Relaxed crystal structures

Bi24PdTe23Se24 (P1), relaxed in r2SCAN+rVV10:
{"group": "P1", "cell": {"a": 12.955, "b": 13.684, "c": 15.782, "alpha": 69.97, "beta": 90.06, "gamma": 63.93}, "sites": [["Bi", "1a", 0.9377, 0.1246, 0.0998], ["Bi", "1a", 0.9844, 0.3762, 0.1575], ["Bi", "1a", 0.773, 0.1247, 0.598], ["Bi", "1a", 0.8288, 0.376, 0.6511], ["Bi", "1a", 0.6057, 0.1248, 0.1037], ["Bi", "1a", 0.6651, 0.3773, 0.1559], ["Bi", "1a", 0.4411, 0.1224, 0.6], ["Bi", "1a", 0.4936, 0.3799, 0.6461], ["Bi", "1a", 0.2703, 0.1241, 0.1036], ["Bi", "1a", 0.3259, 0.3755, 0.1529], ["Bi", "1a", 0.107, 0.1243, 0.5982], ["Bi", "1a", 0.1602, 0.379, 0.6465], ["Bi", "1a", 0.6915, 0.6236, 0.846], ["Bi", "1a", 0.744, 0.8752, 0.8979], ["Bi", "1a", 0.5352, 0.6137, 0.346], ["Bi", "1a", 0.5858, 0.8707, 0.3912], ["Bi", "1a", 0.3568, 0.6246, 0.8451], ["Bi", "1a", 0.414, 0.8749, 0.8975], ["Bi", "1a", 0.1979, 0.6207, 0.3443], ["Bi", "1a", 0.2527, 0.8765, 0.3857], ["Bi", "1a", 0.0253, 0.624, 0.8455], ["Bi", "1a", 0.0785, 0.8762, 0.8949], ["Bi", "1a", 0.8688, 0.6128, 0.3483], ["Bi", "1a", 0.9133, 0.8768, 0.385], ["Pd", "1a", 0.8376, 0.3505, 0.2893], ["Te", "1a", 0.1068, 0.1237, 0.9565], ["Te", "1a", 0.6609, 0.3765, 0.7936], ["Te", "1a", 0.9253, 0.1579, 0.4431], ["Te", "1a", 0.4972, 0.3726, 0.2976], ["Te", "1a", 0.7697, 0.1243, 0.9563], ["Te", "1a", 0.3239, 0.3875, 0.7889], ["Te", "1a", 0.6076, 0.1203, 0.4556], ["Te", "1a", 0.158, 0.3739, 0.2978], ["Te", "1a", 0.4409, 0.1197, 0.9609], ["Te", "1a", 0.9968, 0.376, 0.7939], ["Te", "1a", 0.276, 0.1217, 0.4558], ["Te", "1a", 0.5794, 0.8739, 0.0436], ["Te", "1a", 0.8577, 0.6241, 0.7005], ["Te", "1a", 0.4154, 0.8733, 0.5361], ["Te", "1a", 0.7206, 0.5767, 0.2138], ["Te", "1a", 0.2461, 0.875, 0.0403], ["Te", "1a", 0.5238, 0.6251, 0.7004], ["Te", "1a", 0.0675, 0.9082, 0.5177], ["Te", "1a", 0.3652, 0.621, 0.1996], ["Te", "1a", 0.9126, 0.8761, 0.0403], ["Te", "1a", 0.1874, 0.6331, 0.6977], ["Te", "1a", 0.7533, 0.873, 0.5359], ["Te", "1a", 0.0274, 0.6224, 0.2002], ["Se", "1a", 0.8325, 0.3627, 0.0271], ["Se", "1a", 0.0949, 0.1372, 0.2266], ["Se", "1a", 0.6696, 0.3628, 0.5249], ["Se", "1a", 0.9335, 0.1377, 0.7224], ["Se", "1a", 0.4998, 0.3629, 0.0311], ["Se", "1a", 0.769, 0.1374, 0.2267], ["Se", "1a", 0.3356, 0.361, 0.5251], ["Se", "1a", 0.6023, 0.1406, 0.7208], ["Se", "1a", 0.1622, 0.3627, 0.0322], ["Se", "1a", 0.4317, 0.137, 0.2266], ["Se", "1a", 1.0007, 0.3635, 0.5256], ["Se", "1a", 0.2634, 0.1403, 0.7213], ["Se", "1a", 0.5864, 0.8618, 0.772], ["Se", "1a", 0.852, 0.6369, 0.9696], ["Se", "1a", 0.4329, 0.8534, 0.2663], ["Se", "1a", 0.6911, 0.6329, 0.4684], ["Se", "1a", 0.2537, 0.8625, 0.7724], ["Se", "1a", 0.5192, 0.6367, 0.9697], ["Se", "1a", 0.0913, 0.8589, 0.2664], ["Se", "1a", 0.3536, 0.638, 0.4671], ["Se", "1a", 0.9187, 0.8616, 0.7726], ["Se", "1a", 0.1852, 0.6376, 0.9692], ["Se", "1a", 0.7546, 0.8528, 0.2668], ["Se", "1a", 0.0265, 0.6384, 0.4683]]}
